Relaxed surfaces of Cs2Ti9Pb5Bi6 (Fmmm)

Miller indices refer to the conventional cell with roughly a = 5.8 Å, b = 10.1 Å, c = 40.6 Å. A slab's termination, or an adsorbate's site, needn't be the most stable one. Unless it was free, the lattice is the bulk crystal's, which may come from another functional.

A (001) slab (6 Bi, 2 Cs, 5 Pb and 9 Ti atoms, net moment 2.1 μB), relaxed in r2SCAN+rVV10:
22
Lattice="5.8243 0 0 2.8835 5.0604 0 0 0 34.0348" pbc="T T F"
Cs 0 0 8.128
Bi 2.903 1.687 9.804
Bi 5.805 3.373 9.804
Ti 2.912 0 12.163
Ti 1.442 2.53 12.163
Ti 4.354 2.53 12.165
Bi 0 0 12.315
Pb 2.899 1.685 14.6
Pb 5.808 3.375 14.6
Pb 0 0 17.017
Ti 2.912 0 17.017
Ti 1.442 2.53 17.017
Ti 4.354 2.53 17.017
Pb 2.899 1.685 19.435
Pb 5.808 3.375 19.435
Bi 0 0 21.72
Ti 2.912 0 21.872
Ti 1.442 2.53 21.872
Ti 4.354 2.53 21.87
Bi 2.903 1.687 24.231
Bi 5.805 3.373 24.231
Cs 0 0 25.906

A (111) slab (18 Bi, 6 Cs, 15 Pb and 27 Ti atoms, net moment 3.5 μB), relaxed in r2SCAN+rVV10 with the first 26 atoms held:
66
Lattice="5.8243 0 0 1.4704 20.2063 0 0 0 30.8544" pbc="T T F"
Ti 1.442 14.753 12.602
Bi 4.354 14.918 12.623
Ti 1.442 19.573 13.211
Pb 4.354 19.573 13.211
Bi 2.884 4.021 13.798
Ti 5.796 4.186 13.819
Bi 1.436 12.206 13.983
Cs 2.884 8.124 14.316
Pb 1.428 16.963 14.579
Ti 2.884 14.444 15.114
Ti 5.796 14.436 15.113
Pb 5.781 1.555 15.184
Bi 4.331 11.995 15.653
Ti 2.884 19.256 15.721
Ti 5.796 19.256 15.721
Bi 5.79 6.31 15.789
Ti 1.413 3.862 16.328
Ti 4.325 3.87 16.329
Pb 4.34 16.751 16.258
Pb 2.869 1.343 16.863
Cs 1.413 10.181 17.126
Bi 2.861 6.1 17.459
Ti 4.325 14.119 17.623
Bi 1.413 14.285 17.644
Pb 1.413 18.939 18.231
Ti 4.325 18.939 18.231
Pb 5.8 0.077 8.23
Ti 4.358 20.179 8.387
Cs 5.93 8.803 8.64
Bi 5.815 4.653 8.792
Bi 4.371 13.037 8.783
Ti 2.9 4.788 9.022
Pb 4.358 17.584 9.496
Pb 2.891 2.195 10.141
Bi 1.449 12.682 10.232
Ti 2.949 15.138 10.163
Ti 5.777 15.143 10.168
Bi 2.924 7.053 10.628
Ti 2.92 19.899 10.703
Ti 5.798 19.897 10.703
Pb 1.45 17.412 11.232
Ti 1.421 4.542 11.312
Ti 4.369 4.53 11.307
Pb 5.804 1.982 11.849
Cs 4.374 10.849 11.962
Bi 5.806 6.811 12.359
Bi 5.773 3.449 18.772
Ti 2.862 3.6 18.848
Bi 4.314 11.506 19.098
Cs 5.742 7.5 19.472
Pb 4.316 16.316 19.614
Ti 2.866 13.788 20.139
Ti 5.759 13.8 20.142
Pb 2.85 0.925 20.171
Ti 2.867 18.624 20.66
Ti 5.776 18.624 20.661
Bi 1.37 11.293 20.847
Ti 1.355 3.212 21.249
Ti 4.344 3.208 21.24
Bi 2.85 5.67 21.189
Pb 1.407 16.212 21.289
Pb 5.764 0.711 21.65
Ti 1.395 13.602 22.404
Bi 5.756 5.287 22.644
Bi 4.305 13.678 22.648
Cs 4.186 9.525 22.812

A (011) slab (18 Bi, 6 Cs, 15 Pb and 27 Ti atoms, net moment 3.7 μB), relaxed in r2SCAN+rVV10 with the first 26 atoms held:
66
Lattice="5.8529 0 0 0 20.6701 0 0 0 31.2978" pbc="T T F"
Bi 2.926 7.403 13.074
Pb 0 0 13.207
Ti 2.926 0 13.207
Bi 2.926 13.267 13.34
Pb 2.926 2.756 14.251
Bi 0 16.12 14.35
Ti 2.926 15.966 14.389
Ti 1.463 5.325 14.465
Ti 4.39 5.325 14.465
Bi 0 7.814 14.71
Cs 0 12.109 15.357
Pb 2.926 18.735 15.429
Ti 1.463 0.613 15.649
Ti 4.39 0.613 15.649
Pb 0 3.162 15.868
Cs 2.926 9.788 15.94
Bi 2.926 14.083 16.588
Ti 1.463 16.572 16.833
Ti 4.39 16.572 16.833
Bi 2.926 5.777 16.948
Ti 0 5.931 16.909
Pb 0 19.141 17.047
Bi 0 8.63 17.958
Ti 0 1.227 18.091
Pb 2.926 1.227 18.091
Bi 0 14.494 18.224
Bi 0 5.997 8.095
Bi 2.926 6.537 9.472
Bi 2.926 15.053 9.454
Pb 0 1.555 9.584
Cs 2.926 11.216 9.644
Ti 1.421 4.082 9.688
Ti 4.432 4.082 9.688
Ti 0 14.907 9.711
Pb 0 17.618 10.536
Ti 1.467 20.073 10.839
Ti 4.386 20.073 10.839
Pb 2.926 1.941 11.006
Cs 0 8.543 11.047
Bi 0 12.799 11.534
Ti 1.466 15.35 11.939
Ti 4.387 15.35 11.939
Ti 2.926 4.743 12.025
Bi 0 4.601 12.113
Pb 2.926 17.911 12.163
Pb 0 3.969 19.132
Bi 2.926 17.318 19.177
Ti 0 17.152 19.251
Ti 1.457 6.553 19.357
Ti 4.396 6.553 19.357
Bi 2.926 9.12 19.739
Cs 2.926 13.382 20.254
Pb 0 19.965 20.295
Ti 1.476 1.825 20.536
Ti 4.377 1.825 20.536
Pb 2.926 4.366 20.802
Ti 2.926 7.06 21.599
Cs 0 10.704 21.627
Ti 1.51 17.833 21.606
Ti 4.343 17.833 21.606
Bi 0 6.862 21.841
Bi 0 15.383 21.829
Pb 2.926 20.333 21.978
Ti 2.926 2.366 22.796
Pb 0 2.486 22.942
Bi 2.926 15.907 23.2

A (110) slab (30 Bi, 10 Cs, 25 Pb and 45 Ti atoms, net moment 4.5 μB), relaxed in r2SCAN+rVV10:
110
Lattice="5.8243 0 0 0 40.0946 0 0 0 28.1931" pbc="T T F"
Bi 0.006 7.062 7.987
Bi 0.006 33.033 7.987
Cs 1.583 11.236 8.339
Cs 1.583 28.858 8.339
Pb 5.818 2.391 8.431
Pb 5.818 37.703 8.431
Bi 1.467 15.368 9.046
Bi 1.467 24.727 9.046
Ti 1.413 4.826 9.136
Ti 4.408 4.831 9.129
Pb 1.449 20.047 9.087
Ti 1.413 35.268 9.136
Ti 4.408 35.263 9.129
Ti 1.445 0 9.156
Ti 4.365 0 9.155
Ti 4.377 15.191 9.264
Ti 4.36 20.047 9.274
Ti 4.377 24.904 9.264
Bi 2.912 7.268 9.453
Bi 2.912 32.827 9.453
Pb 2.908 2.435 9.925
Pb 2.908 37.66 9.925
Bi 4.401 12.718 10.519
Bi 4.401 27.376 10.519
Pb 4.363 17.617 10.696
Pb 4.363 22.478 10.696
Cs 0.019 8.847 11.419
Cs 0.019 31.247 11.419
Ti 0.026 15.124 11.543
Ti 2.886 15.111 11.548
Ti 0.026 24.97 11.543
Ti 2.886 24.983 11.548
Ti 2.901 0 11.583
Pb 5.813 0 11.615
Bi 5.815 4.777 11.615
Ti 2.903 4.951 11.561
Ti 2.903 20.047 11.589
Ti 5.819 20.047 11.591
Ti 2.903 35.144 11.561
Bi 5.815 35.317 11.615
Bi 1.455 12.684 12.232
Bi 1.455 27.411 12.232
Pb 1.453 17.583 12.437
Pb 1.453 22.511 12.437
Pb 2.897 2.457 13.245
Bi 2.909 7.284 13.237
Bi 2.909 32.81 13.237
Pb 2.897 37.638 13.245
Ti 1.442 0 14.097
Ti 4.354 0 14.097
Ti 1.442 4.914 14.097
Ti 4.354 4.905 14.097
Cs 4.354 11.212 14.097
Ti 1.442 15.012 14.097
Bi 4.354 15.224 14.097
Ti 1.442 20.047 14.097
Pb 4.354 20.047 14.097
Bi 4.354 24.871 14.097
Ti 1.442 25.083 14.097
Cs 4.354 28.883 14.097
Ti 1.442 35.18 14.097
Ti 4.354 35.19 14.097
Pb 5.811 2.457 14.948
Pb 5.811 37.638 14.948
Bi 5.799 7.284 14.956
Bi 5.799 32.81 14.956
Pb 1.43 17.583 15.756
Pb 1.43 22.511 15.756
Bi 1.428 12.684 15.961
Bi 1.428 27.411 15.961
Pb 2.895 0 16.579
Ti 5.807 0 16.61
Bi 2.893 4.777 16.578
Ti 5.805 4.951 16.632
Ti 2.857 15.124 16.65
Ti 5.822 15.111 16.645
Ti 2.888 20.047 16.602
Ti 5.805 20.047 16.604
Ti 2.857 24.97 16.65
Ti 5.822 24.983 16.645
Ti 5.805 35.144 16.632
Bi 2.893 35.317 16.578
Cs 2.865 8.847 16.774
Cs 2.865 31.247 16.774
Pb 4.345 17.617 17.497
Pb 4.345 22.478 17.497
Bi 4.307 12.718 17.674
Bi 4.307 27.376 17.674
Pb 5.8 2.435 18.268
Pb 5.8 37.66 18.268
Bi 5.796 7.268 18.741
Bi 5.796 32.827 18.741
Ti 4.331 15.191 18.929
Ti 4.347 20.047 18.919
Ti 4.331 24.904 18.929
Ti 1.439 0 19.037
Ti 4.343 0 19.038
Ti 1.47 4.826 19.057
Ti 4.3 4.831 19.064
Bi 1.416 15.368 19.147
Pb 1.435 20.047 19.106
Bi 1.416 24.727 19.147
Ti 1.47 35.268 19.057
Ti 4.3 35.263 19.064
Pb 2.89 2.391 19.762
Pb 2.89 37.703 19.762
Cs 1.3 11.236 19.854
Cs 1.3 28.858 19.854
Bi 2.878 7.062 20.206
Bi 2.878 33.033 20.206

A (113) slab (18 Bi, 6 Cs, 15 Pb and 27 Ti atoms, net moment 1.7 μB), relaxed in r2SCAN+rVV10 with the first 34 atoms held:
66
Lattice="5.8243 0 0 -1.4131 21.4362 0 0 0 32.5267" pbc="T T F"
Bi 1.493 14.093 12.923
Pb 2.926 2.858 13.178
Ti 1.47 5.432 13.248
Ti 4.383 5.44 13.251
Bi 0.022 7.939 13.298
Pb 0 0 13.897
Ti 2.912 0 13.897
Bi 4.389 13.497 14.496
Ti 0.029 15.997 14.543
Ti 2.941 16.004 14.546
Pb 1.485 18.578 14.616
Bi 2.918 7.343 14.872
Cs 1.47 11.389 15.504
Bi 0 4.387 15.558
Ti 2.912 4.544 15.617
Pb 4.397 17.979 16.198
Pb 2.898 1.665 16.328
Ti 0.029 20.54 16.263
Ti 2.941 20.54 16.263
Ti 4.383 15.101 16.909
Cs 0 8.255 17.023
Bi 1.47 15.257 16.968
Bi 4.376 12.301 17.655
Pb -0.014 1.066 17.911
Ti 1.442 3.648 17.984
Ti 4.354 3.64 17.981
Bi 2.906 6.147 18.03
Pb 1.47 19.644 18.63
Ti 4.383 19.644 18.63
Bi 1.448 11.705 19.229
Ti 0 14.212 19.278
Ti 2.912 14.205 19.276
Pb 4.368 16.786 19.348
Bi -0.022 5.551 19.604
Bi 4.416 16.298 8.005
Bi 1.513 15.525 9.299
Ti 0.001 17.87 9.94
Ti 3.012 17.878 9.931
Pb 4.419 20.38 10.104
Cs 4.458 13.462 10.544
Bi 2.929 6.128 10.838
Ti 0.015 6.18 11.107
Pb 1.504 19.791 11.514
Ti 1.463 0.899 11.615
Ti 4.374 0.898 11.613
Pb 0.01 3.377 11.562
Cs 2.931 9.899 11.906
Ti 1.492 16.864 12.163
Bi 4.406 17.021 12.28
Bi 2.889 2.602 20.23
Ti -0.023 2.781 20.34
Cs 4.364 9.772 20.649
Pb 1.459 16.197 20.937
Ti 0.023 18.737 20.987
Ti 2.906 18.737 20.988
Pb 4.377 21.272 21.03
Ti 1.455 13.416 21.46
Bi 4.365 13.54 21.761
Cs 2.84 6.163 21.981
Ti 4.271 1.746 22.585
Ti 1.48 1.752 22.577
Pb 1.462 20.673 22.708
Bi -0.042 4.089 23.225
Ti 1.465 17.909 23.181
Pb 4.377 17.751 23.295
Bi 2.877 3.341 24.515

A (112) slab (30 Bi, 10 Cs, 25 Pb and 45 Ti atoms, net moment 1.1 μB), relaxed in r2SCAN+rVV10 with the first 54 atoms held:
110
Lattice="5.8243 0 0 0.0573 41.3522 0 0 0 31.3552" pbc="T T F"
Cs 1.47 11.498 12.932
Pb 4.397 18.124 12.996
Bi 2.918 7.406 13.097
Pb 0 0 13.224
Ti 2.912 0 13.224
Ti 0.029 20.676 13.224
Ti 2.941 20.676 13.224
Bi 2.963 33.946 13.352
Pb 1.485 23.228 13.453
Cs 4.411 29.854 13.517
Bi 4.389 13.477 14.174
Pb 2.926 2.757 14.265
Ti 0.029 15.966 14.413
Ti 2.941 15.973 14.411
Ti 2.969 36.642 14.413
Bi 0.057 36.804 14.373
Ti 1.47 5.322 14.49
Ti 4.383 5.33 14.489
Bi 4.411 25.844 14.529
Ti 1.499 26.006 14.489
Pb 1.485 18.539 14.637
Bi 0.022 7.818 14.728
Cs 0.057 32.793 15.385
Pb 2.984 39.42 15.449
Bi 1.505 28.702 15.55
Ti 1.47 0.619 15.678
Ti 4.383 0.619 15.678
Ti 1.499 21.295 15.678
Pb 4.411 21.295 15.678
Bi 1.493 13.889 15.805
Pb 0.014 3.171 15.906
Cs 2.941 9.797 15.97
Bi 2.976 34.773 16.627
Pb 1.513 24.052 16.719
Bi 4.411 16.747 16.826
Ti 0.029 5.949 16.942
Ti 1.499 16.585 16.867
Ti 0.057 26.617 16.944
Ti 2.969 26.625 16.942
Ti 1.528 37.269 16.865
Ti 4.44 37.261 16.867
Bi 2.941 5.787 16.983
Pb 0.072 39.834 17.09
Bi 4.434 29.114 17.182
Cs 4.411 12.736 17.838
Pb 1.513 19.363 17.902
Bi 0.035 8.645 18.003
Ti 0.029 1.239 18.131
Pb 2.941 1.239 18.131
Ti 0.057 21.915 18.131
Ti 2.969 21.915 18.131
Bi 0.08 35.185 18.259
Pb 4.426 24.466 18.359
Cs 1.528 31.093 18.424
Bi 5.818 5.775 7.971
Bi 2.899 6.392 9.348
Bi 2.946 35.554 9.452
Pb 5.818 1.476 9.586
Ti 1.401 3.982 9.698
Ti 4.411 3.987 9.703
Ti 5.861 35.514 9.714
Cs 2.836 31.415 9.916
Bi 4.396 27.318 10.55
Pb 5.874 38.253 10.53
Cs 5.777 8.338 10.783
Ti 1.511 40.712 10.861
Ti 4.417 40.711 10.862
Pb 2.907 1.901 11.046
Bi 5.835 33.446 11.611
Bi 1.481 15.507 11.942
Bi 1.495 27.826 11.938
Ti 1.473 36.005 11.949
Ti 4.438 36.019 11.948
Ti 2.918 4.739 12.034
Pb 4.401 22.839 11.973
Bi 5.829 4.576 12.122
Ti 2.98 25.368 12.124
Ti 5.824 25.374 12.118
Ti 4.395 15.41 12.177
Pb 2.959 38.569 12.19
Pb 0.036 3.999 19.154
Ti 3.008 17.229 19.231
Ti 5.833 17.235 19.225
Ti 4.428 27.18 19.196
Bi 2.991 38.05 19.218
Ti 0.078 37.854 19.32
Ti 1.485 6.59 19.384
Ti 4.416 6.579 19.39
Bi 1.504 14.78 19.429
Bi 1.517 27.082 19.464
Pb 4.422 19.752 19.585
Bi 2.98 9.164 19.733
Pb 0.09 40.709 20.333
Ti 4.424 22.474 20.372
Pb 1.512 22.591 20.548
Ti 1.504 1.885 20.577
Ti 4.386 1.885 20.577
Cs 3.039 34.309 20.583
Pb 2.945 4.429 20.839
Bi 4.426 15.273 20.805
Cs 0.158 11.194 21.432
Ti 2.955 7.144 21.628
Ti 1.614 38.636 21.66
Ti 4.393 38.632 21.654
Bi 0.046 7.038 21.858
Bi 0.097 36.243 22.057
Pb 3.004 41.119 22.068
Ti 2.944 2.456 22.854
Pb 0.032 2.577 22.987
Bi 3.004 36.846 23.413

A (112) slab (30 Bi, 10 Cs, 25 Pb and 45 Ti atoms, net moment 4.2 μB), relaxed in r2SCAN+rVV10 with the first 54 atoms held:
110
Lattice="5.8243 0 0 0.0573 41.3522 0 0 0 31.3552" pbc="T T F"
Cs 1.47 11.498 12.932
Pb 4.397 18.124 12.996
Bi 2.918 7.406 13.097
Pb 0 0 13.224
Ti 2.912 0 13.224
Ti 0.029 20.676 13.224
Ti 2.941 20.676 13.224
Bi 2.963 33.946 13.352
Pb 1.485 23.228 13.453
Cs 4.411 29.854 13.517
Bi 4.389 13.477 14.174
Pb 2.926 2.757 14.265
Ti 0.029 15.966 14.413
Ti 2.941 15.973 14.411
Ti 2.969 36.642 14.413
Bi 0.057 36.804 14.373
Ti 1.47 5.322 14.49
Ti 4.383 5.33 14.489
Bi 4.411 25.844 14.529
Ti 1.499 26.006 14.489
Pb 1.485 18.539 14.637
Bi 0.022 7.818 14.728
Cs 0.057 32.793 15.385
Pb 2.984 39.42 15.449
Bi 1.505 28.702 15.55
Ti 1.47 0.619 15.678
Ti 4.383 0.619 15.678
Ti 1.499 21.295 15.678
Pb 4.411 21.295 15.678
Bi 1.493 13.889 15.805
Pb 0.014 3.171 15.906
Cs 2.941 9.797 15.97
Bi 2.976 34.773 16.627
Pb 1.513 24.052 16.719
Bi 4.411 16.747 16.826
Ti 0.029 5.949 16.942
Ti 1.499 16.585 16.867
Ti 0.057 26.617 16.944
Ti 2.969 26.625 16.942
Ti 1.528 37.269 16.865
Ti 4.44 37.261 16.867
Bi 2.941 5.787 16.983
Pb 0.072 39.834 17.09
Bi 4.434 29.114 17.182
Cs 4.411 12.736 17.838
Pb 1.513 19.363 17.902
Bi 0.035 8.645 18.003
Ti 0.029 1.239 18.131
Pb 2.941 1.239 18.131
Ti 0.057 21.915 18.131
Ti 2.969 21.915 18.131
Bi 0.08 35.185 18.259
Pb 4.426 24.466 18.359
Cs 1.528 31.093 18.424
Bi 5.819 5.772 7.958
Cs 1.448 27.601 8.026
Bi 2.9 6.386 9.32
Bi 2.952 35.597 9.477
Pb 5.818 1.471 9.575
Ti 1.398 3.98 9.692
Ti 4.414 3.985 9.699
Bi 1.483 24.314 9.711
Ti 5.863 35.52 9.732
Ti 4.397 24.696 9.847
Cs 2.887 31.607 10.122
Bi 4.384 27.437 10.429
Pb 5.874 38.252 10.535
Cs 5.78 8.318 10.791
Ti 1.51 40.712 10.858
Ti 4.42 40.711 10.858
Pb 2.908 1.9 11.041
Bi 5.843 33.468 11.618
Bi 1.48 15.48 11.896
Pb 4.4 22.726 11.865
Ti 2.919 4.74 12.024
Ti 0.049 25.383 12.018
Ti 2.93 25.373 12.02
Ti 1.503 36.008 11.957
Ti 4.404 36.022 11.962
Bi 0.006 4.569 12.122
Bi 1.496 27.881 12.117
Ti 4.394 15.415 12.171
Pb 2.958 38.572 12.183
Pb 0.036 3.997 19.167
Ti 3.004 17.266 19.226
Ti 5.835 17.267 19.223
Ti 4.427 27.174 19.191
Bi 2.989 38.029 19.236
Ti 1.523 6.526 19.313
Ti 4.376 6.515 19.311
Ti 0.076 37.856 19.33
Bi 1.504 14.824 19.447
Bi 1.517 27.064 19.465
Bi 2.966 8.979 19.645
Pb 4.423 19.767 19.585
Pb 0.092 40.7 20.306
Ti 4.424 22.486 20.379
Pb 1.513 22.628 20.538
Ti 1.508 1.894 20.578
Ti 4.383 1.9 20.578
Cs 3.05 34.256 20.568
Pb 2.942 4.49 20.829
Bi 4.42 15.343 20.799
Ti 4.394 38.615 21.629
Ti 1.633 38.636 21.665
Bi 0.104 36.217 21.989
Pb 3.016 41.114 21.984
Ti 2.945 2.48 22.831
Pb 0.032 2.512 23.004
Bi 3.008 36.791 23.358

A (133) slab (24 Bi, 8 Cs, 20 Pb and 36 Ti atoms, net moment 7.8 μB), relaxed in r2SCAN+rVV10 with the first 37 atoms held:
88
Lattice="10.121 0 0 -2.5055 20.5177 0 0 0 30.2184" pbc="T T F"
Pb -0.838 17.536 12.973
Pb 5.915 17.534 12.982
Ti 2.522 4.437 13.104
Ti 7.583 4.429 13.102
Pb 2.539 19.898 13.492
Ti 7.599 19.898 13.492
Ti 0 14.849 13.882
Ti 5.061 14.841 13.881
Pb 1.668 1.744 14.003
Pb 8.42 1.742 14.012
Bi 5.044 3.964 14.491
Ti -0.016 4.127 14.527
Cs 7.583 10.653 14.458
Bi 0.833 12.231 14.799
Bi 4.211 12.23 14.806
Ti 0 19.588 14.915
Ti 5.061 19.588 14.915
Bi 1.672 6.426 15.031
Bi 8.416 6.428 15.025
Ti 2.522 14.531 15.303
Bi 7.583 14.694 15.339
Cs 5.044 8.005 15.372
Pb 0.838 16.914 15.827
Pb 4.206 16.916 15.818
Ti 2.506 3.809 15.948
Ti 7.566 3.817 15.949
Ti 2.522 19.278 16.338
Pb 7.583 19.278 16.338
Ti -0.016 14.221 16.726
Ti 5.044 14.229 16.728
Pb 6.712 1.124 16.848
Pb 3.343 1.122 16.857
Bi -0.033 3.344 17.336
Cs 2.506 10.033 17.304
Ti 5.028 3.507 17.372
Bi 5.877 11.612 17.644
Bi -0.866 11.61 17.651
Cs 7.526 12.123 8.503
Ti 5.11 16.153 8.537
Bi 4.038 13.599 8.75
Bi 0.868 13.714 8.982
Ti 2.589 15.86 9.749
Bi 7.62 15.959 9.706
Pb 4.267 18.286 10.119
Pb 0.964 18.152 10.308
Ti 7.6 4.903 10.552
Ti 2.553 20.506 10.768
Ti 5.08 15.436 11.046
Ti 0.037 15.508 11.016
Pb 6.777 2.275 11.078
Pb 3.457 2.316 11.336
Cs 2.794 11.104 11.378
Bi 0.008 4.553 11.673
Ti 5.083 4.639 11.752
Bi 3.372 6.88 11.866
Bi 6.554 7.127 11.883
Bi -0.721 12.824 11.874
Bi 5.95 12.852 11.943
Ti 0.042 20.205 12.111
Ti 5.036 20.209 12.115
Cs -0.052 8.465 12.232
Ti 7.635 15.114 12.474
Bi 2.542 15.275 12.514
Ti 0.013 18.892 17.743
Ti 5.004 18.937 17.817
Bi 3.29 5.818 17.916
Bi 6.683 5.787 17.977
Ti 7.569 13.934 18.028
Bi 2.529 14.087 18.161
Cs -0.197 7.36 18.52
Pb 5.882 16.208 18.699
Ti 2.439 3.208 18.808
Ti 7.541 3.151 18.813
Pb -0.899 16.274 18.846
Pb 1.509 0.515 19.202
Ti 7.553 18.643 19.166
Pb 2.505 18.651 19.245
Ti 0.018 13.679 19.262
Pb 8.143 0.53 19.747
Bi 4.929 2.603 20.156
Ti -0.093 2.683 20.16
Ti 5.186 18.388 20.411
Ti -0.143 18.517 20.424
Bi 8.387 4.808 21.005
Bi 1.424 4.886 21.169
Ti 2.364 2.227 21.327
Cs 4.944 6.365 21.415
Pb -2.209 20.274 21.902

A (012) slab (18 Bi, 6 Cs, 15 Pb and 27 Ti atoms, net moment 3.8 μB), relaxed in r2SCAN+rVV10 with the first 36 atoms held:
66
Lattice="5.8529 0 0 2.9264 22.435 0 0 0 33.362" pbc="T T F"
Bi 2.926 7.196 12.69
Cs 5.853 12.286 13.894
Pb 5.853 19.518 14.012
Bi 5.853 7.954 14.197
Pb 0 0 14.431
Ti 2.926 0 14.431
Ti 4.39 16.963 14.362
Ti 7.316 16.963 14.362
Ti 1.463 5.472 14.5
Ti 4.39 5.472 14.5
Bi 2.926 14.481 14.665
Pb 2.926 2.917 14.85
Cs 2.926 10.149 14.968
Bi 5.853 15.238 16.172
Pb 5.853 3.666 16.341
Bi 2.926 18.243 16.537
Ti 5.853 18.101 16.608
Ti 1.463 1.13 16.681
Ti 4.39 1.13 16.681
Bi 2.926 6.453 16.825
Ti 5.853 6.595 16.753
Pb 5.853 21.03 17.021
Bi 5.853 9.457 17.19
Cs 2.926 14.547 18.394
Pb 2.926 21.779 18.512
Bi 2.926 10.214 18.697
Pb 2.926 2.261 18.931
Ti 5.853 2.261 18.931
Ti 4.39 19.224 18.862
Ti 7.316 19.224 18.862
Ti 1.463 7.732 19
Ti 4.39 7.732 19
Bi 5.853 16.742 19.165
Pb 5.853 5.177 19.35
Cs 5.853 12.409 19.468
Bi 2.926 17.499 20.672
Bi 5.853 4.598 8.102
Bi 2.926 5.458 9.314
Ti 1.414 3.157 10.126
Ti 4.439 3.157 10.126
Cs 5.853 7.8 10.262
Pb 5.853 0.681 10.565
Pb 2.926 1.388 11.876
Bi 5.853 15.961 12.069
Ti 2.926 4.364 12.251
Ti 2.926 15.995 12.313
Ti 4.388 21.307 12.256
Ti 7.318 21.307 12.256
Bi 5.853 4.244 12.361
Pb 2.926 18.832 12.463
Pb 2.926 5.964 20.935
Bi 5.853 20.472 20.986
Ti 2.926 8.764 21.062
Ti 2.926 20.325 21.094
Ti 1.479 3.409 21.181
Ti 4.374 3.409 21.181
Bi 5.853 8.737 21.294
Pb 5.853 0.885 21.486
Pb 2.926 1.631 23.066
Cs 5.853 16.923 23.095
Ti 4.444 21.557 23.225
Ti 7.262 21.557 23.225
Ti 2.926 4.425 23.281
Pb 5.853 4.557 23.399
Bi 2.926 19.262 24.046
Bi 5.853 20.109 25.256

A (023) slab (30 Bi, 10 Cs, 25 Pb and 45 Ti atoms, net moment 7.2 μB), relaxed in r2SCAN+rVV10 with the first 66 atoms held:
110
Lattice="5.8529 0 0 2.9264 42.8463 0 0 0 32.4687" pbc="T T F"
Bi 2.926 7.34 12.902
Cs 2.926 30.571 13.122
Ti 2.926 15.997 13.232
Bi 5.853 16.145 13.176
Ti 4.39 37.412 13.235
Ti 7.316 37.412 13.235
Pb 5.853 39.99 13.155
Bi 2.926 34.912 13.276
Pb 5.853 23.98 13.806
Pb 0 0 13.878
Ti 2.926 0 13.878
Ti 1.463 21.423 13.878
Ti 4.39 21.423 13.878
Pb 2.926 18.866 13.951
Ti 1.463 5.434 14.521
Ti 4.39 5.434 14.521
Bi 5.853 7.934 14.48
Ti 5.853 26.85 14.524
Pb 2.926 2.857 14.601
Cs 5.853 12.275 14.635
Bi 2.926 26.701 14.58
Bi 5.853 35.507 14.854
Bi 5.853 29.65 15.258
Cs 2.926 10.036 15.478
Pb 5.853 19.454 15.511
Bi 2.926 38.456 15.532
Bi 2.926 14.377 15.632
Ti 1.463 16.877 15.591
Ti 4.39 16.877 15.591
Ti 5.853 38.307 15.588
Ti 1.463 0.888 16.234
Ti 4.39 0.888 16.234
Pb 5.853 3.445 16.162
Pb 2.926 22.311 16.234
Ti 5.853 22.311 16.234
Pb 5.853 41.177 16.307
Bi 2.926 30.245 16.837
Bi 2.926 6.166 16.936
Ti 5.853 6.314 16.88
Ti 4.39 27.745 16.878
Ti 7.316 27.745 16.878
Pb 5.853 25.168 16.958
Cs 2.926 34.586 16.991
Bi 5.853 14.971 17.21
Bi 5.853 9.115 17.615
Cs 5.853 32.347 17.834
Ti 5.853 17.772 17.945
Bi 2.926 17.921 17.888
Ti 4.39 39.188 17.947
Ti 7.316 39.188 17.947
Pb 2.926 41.765 17.867
Bi 5.853 36.688 17.988
Pb 2.926 25.756 18.518
Pb 2.926 1.776 18.591
Ti 5.853 1.776 18.591
Ti 4.39 23.199 18.591
Ti 7.316 23.199 18.591
Pb 5.853 20.642 18.663
Ti 1.463 7.21 19.234
Ti 4.39 7.21 19.234
Bi 2.926 9.71 19.193
Ti 2.926 28.625 19.237
Pb 5.853 4.632 19.314
Cs 2.926 14.05 19.347
Bi 5.853 28.477 19.293
Bi 2.926 37.282 19.566
Bi 5.853 5.238 8.063
Bi 2.926 5.969 9.362
Ti 1.415 3.595 9.926
Ti 4.438 3.595 9.926
Pb 5.853 1.086 10.102
Bi 2.926 27.708 10.488
Cs 5.853 8.192 10.554
Bi 5.853 36.798 10.806
Ti 2.926 36.693 11.091
Pb 2.926 1.654 11.484
Cs 5.853 33.067 11.566
Pb 2.926 39.489 11.567
Ti 4.391 41.962 11.598
Ti 7.315 41.962 11.598
Bi 5.853 28.366 11.782
Ti 2.926 4.57 12.167
Ti 4.354 25.945 12.239
Ti 7.352 25.945 12.239
Bi 5.853 4.439 12.264
Pb 2.926 23.419 12.391
Ti 1.503 18.686 20.222
Ti 4.35 18.686 20.222
Bi 5.853 40.204 20.192
Pb 2.926 21.226 20.302
Ti 2.926 40.048 20.284
Bi 5.853 16.269 20.696
Ti 2.926 24.006 20.75
Ti 1.476 2.672 20.946
Ti 4.377 2.672 20.946
Pb 2.926 5.219 20.931
Cs 5.853 11.555 20.9
Pb 5.853 24.125 20.916
Pb 5.853 0.133 20.987
Ti 2.926 7.984 21.395
Bi 5.853 7.826 21.664
Cs 5.853 36.455 21.914
Bi 2.926 16.926 21.993
Ti 4.444 41.048 22.534
Ti 7.261 41.048 22.534
Pb 2.926 0.713 22.638
Ti 2.926 3.475 23.139
Bi 2.926 38.679 23.108
Pb 5.853 3.607 23.263
Bi 5.853 39.394 24.401
